Relaxed structures from a DFT study of an O vacancy holding one H in amorphous InGaZnO4 of low density (5.24 g/cm³)

They can include metastable forms and reference structures, such as a clean host or a free molecule. Learned potentials proposed many of the starting structures, and made any amorphous part.

A periodic cell (Ga24HIn24O95Zn24, charge -1), relaxed in HSE06:
168
Lattice="13.1051 0 0 0 13.1051 0 0 0 13.1051" pbc="T T T"
O 5.738 12.603 0.041
O 0.359 0.495 0.057
Zn 4.817 2.043 0.13
Zn 10.726 4.527 0.115
Ga 9.653 7.652 0.149
O 11.383 8.162 0.343
O 0.266 10.496 0.255
O 5.073 4.132 0.376
O 1.35 5.432 0.36
O 9.326 5.89 0.52
O 5.659 9.469 0.529
Zn 7.561 10.172 0.54
Ga 4.677 11.08 0.525
O 3.141 1.227 0.621
In 2.463 7.215 0.588
Zn 12.394 12.077 0.736
O 2.89 11.186 0.91
O 10.743 0.064 1.004
O 6.587 6.621 1.192
O 8.709 8.772 1.246
O 8.096 11.874 1.341
O 6.301 2.039 1.527
O 10.212 3.243 1.581
Ga 0.547 4.393 1.685
In 1.514 0.855 1.764
O 12.025 5.417 1.759
Zn 5.467 8.031 1.845
Ga 8.107 5.954 1.895
O 1.195 8.251 1.937
Zn 11.594 1.853 2.016
O 0.312 2.587 1.957
In 12.455 7.47 2.031
Zn 1.401 10.299 1.983
Ga 5.617 3.723 2.061
In 6.454 13.078 2.09
O 3.722 7.109 2.287
Ga 9.511 12.654 2.328
In 8.429 2.652 2.447
O 5.107 11.493 2.447
O 7.282 4.383 2.526
O 0.296 12.148 2.515
Zn 9.871 9.335 2.616
O 8.221 0.746 3.07
In 10.79 4.689 3.343
O 1.296 5.05 3.285
O 4.413 3.844 3.4
O 9.177 6.195 3.368
O 11.333 8.426 3.426
O 10.133 11.198 3.371
O 10.912 0.816 3.523
Zn 3.221 5.454 3.462
O 2.467 0.638 3.587
O 2.509 10.233 3.64
O 5.595 8.627 3.789
In 3.613 12.06 3.828
In 3.367 8.432 3.937
O 5.391 0.626 4.016
Zn 5.927 10.486 3.986
In 12.182 12.387 4.137
O 9.225 3.464 4.232
O 12.066 3.345 4.344
O 7.398 11.604 4.29
O 8.733 8.899 4.457
Zn 8.136 4.985 4.711
Ga 8.929 10.742 4.744
Ga 0.447 4.318 4.783
In 4.664 2.376 4.916
O 11.727 5.935 4.87
Zn 7.032 7.96 4.949
Zn 10.543 2.08 5.04
O 3.37 6.7 4.997
In 10.311 7.494 5.02
In 7.181 0.408 5.211
Ga 1.757 1.312 5.151
O 1.893 3.143 5.242
O 6.682 6.061 5.39
O 4.502 10.964 5.383
O 0.302 0.385 5.6
O 6.659 2.418 5.907
O 11.534 11.765 5.923
O 9.071 0.874 5.983
Zn 4.779 5.924 5.997
O 3.333 1.034 6.103
O 9.345 5.917 6.19
O 4.274 3.976 6.317
O 8.952 10.98 6.531
O 0.435 4.719 6.631
In 11.254 4.892 6.646
O 10.462 3.037 6.826
Ga 2.42 3.957 6.905
Zn 10.011 12.567 6.901
O 7.392 8.344 6.975
O 10.492 8.524 6.981
Ga 4.957 11.51 7.021
O 6.37 12.664 6.974
Ga 12.837 12.505 7.159
In 8.543 2.514 7.265
Zn 5.735 3.379 7.443
In 7.659 6.229 7.379
Ga 8.878 9.386 7.403
O 0.145 10.754 7.698
O 5.406 6.564 7.84
Ga 2.835 0.838 7.881
O 2.665 5.505 7.872
In 12.185 9.11 8.048
O 7.412 4.215 8.056
O 11.341 0.032 8.219
Zn 0.679 5.897 8.244
Zn 5.652 8.412 8.219
O 2.287 2.618 8.253
O 5.311 10.253 8.332
O 4.085 12.636 8.316
O 1.272 13.033 8.264
O 0.597 7.798 8.409
Ga 6.151 0.409 8.588
O 5.117 1.953 8.615
O 11.46 5.656 8.568
O 7.861 1.143 8.711
Ga 4.013 5.951 9.003
Zn 1.461 11.21 9.013
O 8.533 10.002 9.081
O 12.442 2.781 9.176
H 2.859 10.354 9.163
O 8.489 6.574 9.329
Ga 11.314 1.369 9.421
Ga 1.093 3.068 9.596
O 9.836 2.574 9.695
Zn 6.774 10.48 9.748
Zn 11.118 4.091 9.766
O 4.941 4.573 9.801
O 3.561 7.532 9.836
Zn 4.132 11.404 9.841
O 11.169 8.887 9.931
Zn 7.054 4.692 9.975
O 1.026 4.864 9.981
In 10.541 6.91 9.961
O 6.17 12.387 10.095
In 1.606 8.169 10.205
Ga 5.128 2.802 10.256
O 6.252 8.533 10.266
Ga 8.308 1.809 10.377
O 0.735 10.106 10.563
Ga 7.573 7.382 10.727
O 6.942 2.936 10.826
In 9.538 10.086 10.82
O 1.306 2.078 11.106
O 11.512 0.915 11.197
O 11.005 5.364 11.293
O 4.336 1.736 11.408
O 0.083 7.392 11.401
O 6.905 5.887 11.511
O 9.114 8.05 11.52
O 8.462 0.471 11.637
In 4.536 8.567 11.558
O 4.305 10.643 11.598
In 0.09 5.356 11.747
O 7.699 10.74 11.7
In 2.617 0.541 11.784
Ga 6.982 12.459 11.803
In 12.353 9.339 11.94
O 10.875 11.003 11.983
Ga 12.847 1.847 12.086
In 2.03 10.884 12.122
O 2.468 8.706 12.191
Zn 10.253 12.909 12.215
O 12.397 3.555 12.626
O 4.309 6.839 12.637
Ga 5.701 5.729 12.894

A periodic cell (Ga24HIn24O95Zn24, charge +1), relaxed in r2SCAN:
168
Lattice="13.1051 0 0 0 13.1051 0 0 0 13.1051" pbc="T T T"
O 5.657 12.621 0.05
Zn 10.761 4.51 0.136
Ga 9.726 7.636 0.114
O 0.278 10.493 0.106
Zn 4.81 2.094 0.223
O 1.338 5.485 0.308
O 11.46 8.144 0.312
O 5.111 4.16 0.436
O 9.371 5.88 0.511
Zn 7.539 10.074 0.521
In 2.545 7.181 0.607
O 5.642 9.451 0.56
Ga 4.674 11.062 0.605
O 3.196 1.153 0.719
Zn 12.421 12.068 0.676
O 2.858 11.197 0.877
O 10.767 13.047 0.95
O 6.652 6.664 1.149
O 8.757 8.748 1.215
O 8.023 11.86 1.183
O 6.304 2.041 1.583
O 10.283 3.271 1.649
Ga 0.593 4.421 1.648
O 12.063 5.432 1.738
In 1.528 0.783 1.81
O 0.441 2.601 1.877
Ga 8.152 5.986 1.885
Zn 5.497 8.014 1.875
O 1.265 8.296 1.929
In 12.518 7.487 2.035
Zn 1.408 10.315 2.006
Ga 5.672 3.752 2.117
In 6.424 13.069 2.138
Ga 9.47 12.583 2.173
O 3.774 7.064 2.303
Zn 11.769 2.097 2.394
In 8.477 2.619 2.46
O 7.353 4.401 2.538
O 5.071 11.474 2.493
O 0.29 12.071 2.482
Zn 9.888 9.295 2.614
O 8.267 0.683 2.992
In 10.777 4.748 3.331
O 1.33 5.075 3.255
O 10.108 11.206 3.321
O 4.458 3.859 3.45
O 9.198 6.245 3.378
O 11.384 8.454 3.435
Zn 3.255 5.433 3.472
O 10.967 0.833 3.569
O 2.423 0.607 3.678
O 2.512 10.238 3.65
O 5.597 8.591 3.807
In 3.347 8.414 3.948
In 3.613 12.056 3.942
Zn 5.893 10.439 4.045
O 5.344 0.605 4.074
In 12.116 12.296 4.1
O 12.099 3.313 4.206
O 7.342 11.614 4.235
O 9.226 3.452 4.282
O 8.748 8.916 4.425
Ga 0.456 4.32 4.728
Zn 8.143 4.989 4.682
Ga 8.897 10.765 4.702
O 11.766 5.911 4.861
Zn 7.064 7.959 4.942
In 4.613 2.377 4.962
O 3.359 6.67 5.01
In 10.35 7.518 5.037
Zn 10.521 2.04 5.057
O 1.906 3.118 5.221
In 7.052 0.307 5.336
Ga 1.733 1.285 5.252
O 6.72 6.053 5.372
O 4.479 10.89 5.468
O 0.25 0.358 5.63
Zn 4.828 5.914 5.928
O 11.441 11.703 5.93
O 8.976 0.85 5.962
O 6.541 2.325 6.091
O 3.32 0.993 6.204
O 9.393 5.913 6.186
O 4.245 3.99 6.344
O 8.825 11.035 6.494
O 0.427 4.684 6.59
In 11.259 4.861 6.65
O 10.486 2.971 6.822
Ga 2.372 4.011 6.877
Zn 9.92 12.574 6.909
O 7.415 8.338 6.95
O 10.504 8.632 6.954
Ga 12.7 12.537 7.11
O 6.115 12.593 7.09
In 8.501 2.546 7.189
Ga 4.752 11.357 7.19
In 7.708 6.226 7.384
Ga 8.85 9.441 7.398
Zn 5.633 3.434 7.567
O 0.329 10.918 7.621
O 2.593 5.575 7.828
O 5.442 6.529 7.787
In 12.245 9.286 7.928
Ga 3.079 0.997 8.03
O 7.421 4.193 8.053
O 11.279 0.073 8.205
Zn 0.609 5.95 8.178
Zn 5.702 8.363 8.19
O 2.311 2.724 8.289
O 0.595 7.878 8.252
O 1.171 0.246 8.437
O 5.217 10.132 8.446
O 3.512 12.236 8.415
O 11.562 5.685 8.549
Ga 6.28 0.374 8.647
O 7.928 1.116 8.693
O 4.889 1.672 8.674
Ga 4.013 5.935 8.89
Zn 1.676 11.412 8.903
O 8.417 10.103 9.043
O 12.421 2.859 9.13
H 0.838 0.713 9.221
O 8.629 6.593 9.285
Ga 11.271 1.453 9.394
O 4.967 4.422 9.47
Ga 1.073 3.193 9.598
O 9.808 2.641 9.723
Zn 11.094 4.157 9.79
O 3.583 7.493 9.768
O 11.202 9.083 9.816
Zn 6.621 10.434 9.828
Zn 7.075 4.616 9.948
In 10.72 7.026 9.932
O 1.045 4.974 9.997
In 1.609 8.096 10.075
Ga 5.043 2.753 10.249
O 6.082 12.47 10.204
O 6.311 8.429 10.266
O 1.162 10.199 10.297
Ga 8.321 1.791 10.389
Zn 4.128 12.076 10.395
O 6.858 2.831 10.745
Ga 7.675 7.307 10.698
In 9.48 10.131 10.749
O 1.207 1.961 10.948
O 12.989 7.46 11.122
O 11.516 0.917 11.154
O 11 5.412 11.296
O 4.131 2.045 11.546
O 6.943 5.799 11.452
O 9.203 8.059 11.477
In 4.552 8.494 11.471
O 8.486 0.451 11.638
O 4.273 10.566 11.595
In 0.041 5.435 11.746
O 7.619 10.7 11.673
In 2.594 0.605 11.875
In 12.299 9.367 11.853
O 10.86 10.997 11.923
Ga 7.041 12.439 11.961
Ga 12.83 1.838 12.095
O 2.408 8.543 12.109
In 2.107 10.678 12.122
Zn 10.289 12.899 12.178
O 12.415 3.56 12.598
O 4.356 6.795 12.599
Ga 5.771 5.721 12.894
O 0.493 0.45 13.072

A periodic cell (Ga24HIn24O95Zn24, charge +1), relaxed in HSE06:
168
Lattice="13.1051 0 0 0 13.1051 0 0 0 13.1051" pbc="T T T"
O 5.649 12.61 0.033
Zn 10.775 4.51 0.137
Ga 9.707 7.63 0.108
O 0.277 10.504 0.062
Zn 4.763 2.134 0.22
O 1.349 5.494 0.314
O 11.432 8.149 0.308
O 5.084 4.178 0.471
O 9.373 5.874 0.501
Zn 7.52 10.047 0.502
In 2.533 7.204 0.609
O 5.63 9.458 0.579
Ga 4.671 11.066 0.597
O 3.175 1.152 0.71
Zn 12.445 12.074 0.68
O 2.86 11.178 0.866
O 10.745 12.97 0.922
O 7.968 11.845 1.15
O 6.645 6.638 1.18
O 8.75 8.742 1.206
O 6.259 2.032 1.563
O 10.312 3.302 1.67
Ga 0.624 4.464 1.679
In 1.525 0.816 1.812
O 12.088 5.458 1.76
O 0.473 2.646 1.885
Ga 8.157 5.953 1.873
Zn 5.49 8.007 1.876
O 1.227 8.309 1.884
In 12.495 7.515 2.02
Zn 1.422 10.314 2.003
Ga 5.686 3.731 2.127
Ga 9.426 12.531 2.104
In 6.404 13.098 2.118
O 3.747 7.106 2.314
Zn 11.809 2.169 2.444
In 8.536 2.618 2.478
O 7.38 4.356 2.505
O 5.06 11.513 2.491
O 0.298 12.082 2.484
Zn 9.861 9.284 2.625
O 8.283 0.684 2.904
In 10.792 4.789 3.341
O 1.357 5.085 3.288
O 10.082 11.212 3.296
O 9.194 6.243 3.362
O 11.366 8.444 3.431
O 4.492 3.874 3.474
Zn 3.282 5.46 3.48
O 11.008 0.884 3.584
O 2.421 0.6 3.673
O 2.526 10.226 3.657
O 5.611 8.62 3.811
In 3.597 12.052 3.928
In 3.389 8.433 3.976
Zn 5.892 10.477 4.027
O 5.364 0.632 4.077
In 12.113 12.331 4.074
O 12.107 3.365 4.215
O 7.354 11.636 4.244
O 9.245 3.475 4.28
O 8.757 8.928 4.443
Ga 0.479 4.325 4.748
Zn 8.168 5.018 4.685
Ga 8.904 10.783 4.699
O 11.744 5.94 4.888
Zn 7.067 7.963 4.945
In 4.635 2.386 4.971
O 3.392 6.699 5.019
Zn 10.517 2.062 5.068
In 10.357 7.541 5.055
O 1.892 3.106 5.247
Ga 1.749 1.273 5.256
In 7.029 0.302 5.355
O 6.722 6.056 5.375
O 4.478 10.927 5.46
O 0.282 0.325 5.627
Zn 4.832 5.904 5.947
O 11.42 11.738 5.881
O 8.95 0.863 5.952
O 6.536 2.319 6.109
O 3.333 1.007 6.205
O 9.386 5.939 6.191
O 4.244 3.981 6.35
O 8.835 11.032 6.491
O 0.422 4.692 6.596
In 11.247 4.871 6.647
O 10.454 2.999 6.823
Ga 2.378 3.992 6.892
Zn 9.908 12.59 6.892
O 7.426 8.327 6.955
O 10.516 8.645 6.957
Ga 12.677 12.518 7.083
O 6.122 12.591 7.102
In 8.485 2.544 7.187
Ga 4.753 11.362 7.187
In 7.699 6.217 7.378
Ga 8.854 9.44 7.386
Zn 5.628 3.427 7.583
O 0.27 10.901 7.63
O 2.603 5.553 7.837
O 5.443 6.525 7.798
Ga 3.082 0.985 8.028
O 7.424 4.193 8.047
In 12.249 9.241 7.964
O 11.277 0.081 8.182
Zn 0.618 5.941 8.184
Zn 5.719 8.36 8.193
O 2.309 2.708 8.295
O 0.61 7.865 8.277
O 1.181 0.235 8.425
O 5.228 10.129 8.424
O 3.516 12.229 8.406
O 11.53 5.676 8.542
Ga 6.285 0.372 8.656
O 7.925 1.127 8.695
O 4.889 1.658 8.689
Ga 4.017 5.924 8.896
Zn 1.663 11.404 8.869
O 8.426 10.081 9.036
O 12.422 2.839 9.125
H 0.852 0.69 9.212
O 8.579 6.564 9.297
Ga 11.274 1.439 9.393
O 4.97 4.408 9.467
Ga 1.068 3.175 9.599
O 9.82 2.622 9.755
Zn 11.116 4.141 9.8
O 3.58 7.462 9.793
O 11.197 8.999 9.828
Zn 6.626 10.435 9.819
In 10.645 6.982 9.911
Zn 7.071 4.605 9.953
O 1.024 4.951 9.996
In 1.628 8.101 10.09
O 6.094 12.463 10.202
Ga 5.044 2.744 10.254
O 6.294 8.428 10.272
O 1.217 10.192 10.275
Ga 8.325 1.779 10.395
Zn 4.14 12.07 10.399
O 6.859 2.818 10.743
Ga 7.636 7.293 10.71
In 9.472 10.084 10.738
O 1.199 1.948 10.945
O 11.532 0.894 11.143
O 13.071 7.471 11.19
O 11.023 5.431 11.283
O 4.093 2.083 11.541
O 6.91 5.792 11.465
O 9.167 8.036 11.476
In 4.542 8.492 11.473
O 8.487 0.433 11.632
O 4.28 10.556 11.591
In 0.058 5.44 11.746
O 7.629 10.686 11.661
In 2.59 0.613 11.873
In 12.294 9.339 11.863
O 10.867 10.962 11.851
Ga 7.053 12.418 11.975
Ga 12.824 1.839 12.086
O 2.436 8.556 12.117
In 2.114 10.676 12.113
Zn 10.302 12.862 12.143
O 12.402 3.564 12.556
O 4.363 6.825 12.637
Ga 5.753 5.722 12.916
O 0.48 0.482 13.097

A periodic cell (Ga24HIn24O95Zn24, charge +1), relaxed in r2SCAN:
168
Lattice="13.1051 0 0 0 13.1051 0 0 0 13.1051" pbc="T T T"
O 5.682 12.611 0.044
Ga 9.716 7.66 0.124
O 0.287 10.539 0.148
Zn 4.806 2.049 0.193
Zn 10.741 4.559 0.153
O 1.346 5.46 0.313
O 11.449 8.18 0.311
O 5.093 4.121 0.397
O 9.357 5.906 0.526
O 5.612 9.448 0.513
Zn 7.534 10.113 0.532
O 3.105 1.169 0.556
In 2.519 7.183 0.597
Ga 4.681 11.086 0.623
Zn 12.179 11.851 0.849
O 2.865 11.258 0.909
O 10.669 12.996 0.98
O 6.61 6.637 1.164
O 8.728 8.757 1.224
O 7.997 11.834 1.317
O 6.27 2.023 1.572
O 10.271 3.263 1.642
Ga 0.584 4.37 1.623
In 1.545 0.69 1.742
O 12.058 5.412 1.739
O 0.429 2.516 1.763
Ga 8.126 5.983 1.893
Zn 5.479 8.013 1.865
O 1.235 8.293 1.911
In 12.497 7.469 2.022
Zn 1.422 10.299 1.999
Ga 5.65 3.737 2.091
In 6.41 13.073 2.14
O 3.75 7.082 2.299
Ga 9.431 12.596 2.283
Zn 11.769 2.087 2.39
In 8.476 2.627 2.477
O 7.333 4.384 2.524
O 5.081 11.458 2.496
O 0.261 12.081 2.473
Zn 9.851 9.287 2.638
O 8.211 0.713 3.073
O 1.32 5.03 3.229
In 10.772 4.734 3.332
O 4.437 3.849 3.424
O 9.178 6.227 3.386
O 11.354 8.419 3.428
O 10.119 11.189 3.364
O 10.914 0.819 3.533
Zn 3.24 5.432 3.459
O 2.44 0.603 3.6
O 2.514 10.241 3.646
O 5.598 8.597 3.792
In 3.357 8.42 3.959
Zn 5.924 10.44 4.042
In 3.628 12.058 3.955
O 5.328 0.581 4.069
In 12.118 12.326 4.125
O 12.125 3.286 4.157
O 9.237 3.461 4.29
O 7.369 11.6 4.282
O 8.741 8.902 4.456
Ga 0.449 4.327 4.734
Zn 8.127 4.98 4.704
Ga 8.916 10.748 4.751
In 4.619 2.373 4.944
O 11.766 5.882 4.865
O 3.352 6.664 5.001
In 10.335 7.489 5.037
Zn 7.043 7.966 4.961
Ga 1.72 1.308 5.15
Zn 10.538 2.034 5.055
O 1.915 3.137 5.21
In 7.11 0.351 5.28
O 6.698 6.06 5.375
O 0.226 0.407 5.549
O 4.496 10.867 5.459
O 11.477 11.732 5.947
O 9.026 0.857 5.969
O 6.608 2.364 5.972
Zn 4.802 5.914 5.96
O 3.283 0.974 6.134
O 9.375 5.908 6.205
O 4.264 3.979 6.341
O 8.874 11.01 6.539
O 0.439 4.683 6.6
In 11.263 4.878 6.676
O 10.534 2.976 6.817
Ga 2.394 3.993 6.888
Zn 9.951 12.569 6.93
O 7.378 8.365 6.982
O 10.503 8.562 6.98
O 6.188 12.619 7.046
Ga 4.788 11.432 7.139
Ga 12.774 12.583 7.122
In 8.547 2.558 7.192
In 7.663 6.242 7.381
Ga 8.867 9.403 7.407
Zn 5.681 3.366 7.507
O 0.26 10.877 7.663
O 2.633 5.557 7.842
O 5.427 6.563 7.806
Ga 2.778 0.878 7.913
In 12.242 9.232 7.947
O 7.412 4.197 8.03
O 11.285 0.065 8.209
Zn 0.646 5.924 8.214
O 1.072 0.208 8.317
O 2.343 2.688 8.291
O 0.614 7.848 8.297
Zn 5.617 8.402 8.259
O 3.578 12.317 8.357
O 5.207 10.228 8.487
Ga 6.322 0.426 8.601
O 5.062 1.794 8.618
O 11.553 5.689 8.569
O 7.996 1.123 8.687
Ga 4.026 5.936 8.94
O 8.516 10.042 9.079
Zn 1.325 11.583 9.111
O 12.458 2.865 9.223
O 8.565 6.578 9.306
Ga 11.324 1.441 9.368
Ga 1.125 3.129 9.616
O 4.981 4.505 9.633
O 9.861 2.651 9.709
Zn 11.118 4.164 9.821
O 3.635 7.555 9.764
Zn 6.76 10.441 9.79
Zn 7.104 4.678 9.942
In 10.638 7.013 9.916
O 11.234 9.029 9.872
O 1.076 4.935 9.987
Zn 4.3 11.683 10.021
In 1.661 8.131 10.088
O 6.173 12.439 10.124
Ga 5.153 2.772 10.216
O 6.306 8.496 10.289
Ga 8.368 1.825 10.378
O 1.054 10.199 10.389
Ga 7.647 7.348 10.724
O 6.957 2.911 10.765
In 9.548 10.141 10.806
O 1.31 2.114 11.143
O 11.532 0.938 11.154
O 0.035 7.469 11.224
O 11.017 5.46 11.301
O 4.389 1.789 11.45
O 6.943 5.844 11.482
O 9.185 8.077 11.49
O 8.486 0.478 11.638
In 4.584 8.529 11.552
O 4.262 10.62 11.567
In 2.725 0.58 11.667
In 0.076 5.439 11.723
O 7.676 10.74 11.699
In 12.377 9.357 11.852
Ga 7.014 12.473 11.886
Ga 12.797 1.96 12.036
O 10.94 11.033 11.951
O 2.469 8.626 12.149
In 2.134 10.759 12.131
Zn 10.283 12.942 12.188
H 0.449 12.883 12.382
O 12.379 3.622 12.623
O 4.327 6.779 12.593
Ga 5.742 5.701 12.883
O 0.212 0.412 13.08

A periodic cell (Ga24HIn24O95Zn24, charge +1), relaxed in HSE06:
168
Lattice="13.1051 0 0 0 13.1051 0 0 0 13.1051" pbc="T T T"
O 0.166 0.447 0.011
O 5.657 12.569 -0.001
Ga 9.697 7.659 0.124
O 0.276 10.555 0.128
Zn 4.675 2.113 0.167
Zn 10.772 4.566 0.157
O 1.379 5.469 0.316
O 11.42 8.201 0.301
O 5.043 4.148 0.43
O 3.033 1.137 0.518
O 9.373 5.904 0.521
O 5.589 9.435 0.506
Zn 7.498 10.072 0.489
In 2.514 7.213 0.601
Ga 4.674 11.072 0.617
O 2.869 11.207 0.892
Zn 12.182 11.849 0.87
O 10.612 12.902 0.959
O 6.6 6.579 1.221
O 8.713 8.756 1.21
O 7.892 11.793 1.293
O 6.095 1.971 1.518
In 1.519 0.726 1.75
O 10.352 3.324 1.69
Ga 0.643 4.434 1.669
O 0.495 2.588 1.814
O 12.109 5.46 1.764
Ga 8.136 5.907 1.877
Zn 5.483 7.998 1.862
O 1.208 8.312 1.873
In 12.478 7.523 1.997
Zn 1.44 10.301 2
In 6.353 0.002 2.093
Ga 5.677 3.688 2.08
Ga 9.335 12.509 2.196
O 3.73 7.135 2.311
O 7.4 4.265 2.432
Zn 11.851 2.194 2.468
O 5.06 11.489 2.489
O 0.257 12.111 2.479
In 8.636 2.61 2.56
Zn 9.809 9.273 2.648
O 8.204 0.711 2.963
O 1.375 5.064 3.274
O 10.089 11.203 3.335
O 4.506 3.88 3.449
In 10.818 4.81 3.355
O 9.169 6.217 3.37
O 11.327 8.415 3.415
Zn 3.301 5.471 3.466
O 2.439 0.6 3.587
O 10.956 0.923 3.553
O 2.523 10.242 3.662
O 5.622 8.631 3.787
In 3.404 8.453 3.985
Zn 5.935 10.485 4.01
In 3.618 12.064 3.95
O 5.336 0.596 4.078
In 12.091 12.391 4.093
O 12.155 3.372 4.199
O 9.296 3.512 4.33
O 7.394 11.624 4.282
O 8.75 8.918 4.473
Zn 8.176 5.023 4.732
Ga 0.509 4.351 4.764
Ga 8.932 10.769 4.753
In 4.646 2.384 4.94
O 11.753 5.945 4.909
O 3.402 6.707 5.013
Zn 7.044 7.968 4.961
Ga 1.73 1.304 5.139
Zn 10.586 2.076 5.104
In 10.344 7.527 5.06
O 1.923 3.13 5.237
In 7.101 0.354 5.278
O 6.709 6.064 5.383
O 4.51 10.9 5.442
O 0.242 0.4 5.538
O 9.014 0.881 5.945
O 11.445 11.778 5.888
O 6.622 2.366 5.96
Zn 4.813 5.903 5.982
O 3.282 0.975 6.123
O 9.375 5.944 6.218
O 4.278 3.963 6.348
O 8.882 11.01 6.539
O 0.444 4.694 6.613
In 11.263 4.899 6.676
O 10.519 3.01 6.85
Ga 2.425 3.955 6.912
Zn 9.929 12.59 6.918
O 7.388 8.354 6.986
O 10.508 8.578 6.974
O 6.224 12.62 7.042
Ga 4.813 11.451 7.123
Ga 12.742 12.562 7.087
In 8.539 2.557 7.185
In 7.66 6.237 7.386
Ga 8.868 9.405 7.396
Zn 5.703 3.357 7.508
O 0.151 10.851 7.68
O 5.433 6.561 7.82
Ga 2.741 0.831 7.884
O 2.656 5.514 7.862
O 7.429 4.197 8.024
In 12.234 9.16 7.987
O 11.276 0.081 8.18
Zn 0.674 5.908 8.218
Zn 5.637 8.405 8.247
O 1.056 0.148 8.286
O 2.333 2.639 8.29
O 0.634 7.828 8.327
O 3.629 12.346 8.333
O 5.221 10.232 8.456
Ga 6.349 0.423 8.598
O 5.126 1.807 8.624
O 11.522 5.686 8.57
O 8.021 1.128 8.685
Ga 4.041 5.926 8.955
O 8.525 10.021 9.07
Zn 1.188 11.557 9.145
O 12.461 2.841 9.216
O 8.523 6.543 9.329
Ga 11.315 1.431 9.363
Ga 1.121 3.105 9.613
O 4.996 4.502 9.648
O 9.874 2.639 9.756
Zn 11.139 4.149 9.82
O 3.619 7.524 9.788
Zn 6.77 10.434 9.777
In 10.581 6.961 9.928
O 11.221 8.942 9.884
Zn 7.106 4.667 9.958
O 1.064 4.905 9.991
Zn 4.316 11.658 9.983
In 1.662 8.114 10.121
O 6.188 12.428 10.107
Ga 5.165 2.763 10.218
O 6.29 8.491 10.286
Ga 8.372 1.813 10.388
O 1.011 10.162 10.408
Ga 7.609 7.334 10.737
O 6.963 2.898 10.775
In 9.543 10.089 10.792
O 11.539 0.908 11.137
O 1.286 2.076 11.123
O 11.044 5.454 11.302
O 0.083 7.458 11.292
O 4.307 1.825 11.418
O 6.918 5.84 11.509
O 9.151 8.052 11.492
In 4.568 8.528 11.542
O 4.236 10.599 11.523
O 8.479 0.454 11.631
In 2.697 0.557 11.639
In 0.101 5.426 11.733
O 7.686 10.723 11.676
In 12.38 9.346 11.851
O 10.945 11.004 11.868
Ga 7.01 12.448 11.875
Ga 12.779 1.952 12.013
In 2.126 10.761 12.119
O 2.475 8.634 12.15
Zn 10.288 12.899 12.152
H 0.446 12.91 12.449
O 12.384 3.613 12.598
O 4.338 6.817 12.633
Ga 5.72 5.703 12.909
